Relaxed structures from a DFT study of a free-standing 0.43 nm thick (111) film of IrAl (Pm-3m); 5 atomic layers, both faces Al-terminated

They can include metastable forms, forms that only their symmetry keeps from distorting, and reference structures, such as a clean host or a free molecule. Many lattices were held, and may come from another functional.

A film (3 Al and 2 Ir atoms), relaxed in PBEsol:
5
Lattice="4.2342 0 0 2.1171 3.6669 0 0 0 18.5" pbc="T T F"
Al 4.234 2.445 7.618
Ir 0 0 8.387
Al 2.117 1.222 9.25
Ir 4.234 2.445 10.113
Al 0 0 10.882

A film (3 Al and 2 Ir atoms), relaxed in r2SCAN:
5
Lattice="4.2342 0 0 2.1171 3.6669 0 0 0 18.5" pbc="T T F"
Al 4.234 2.445 7.632
Ir 0 0 8.373
Al 2.117 1.222 9.25
Ir 4.234 2.445 10.127
Al 0 0 10.868
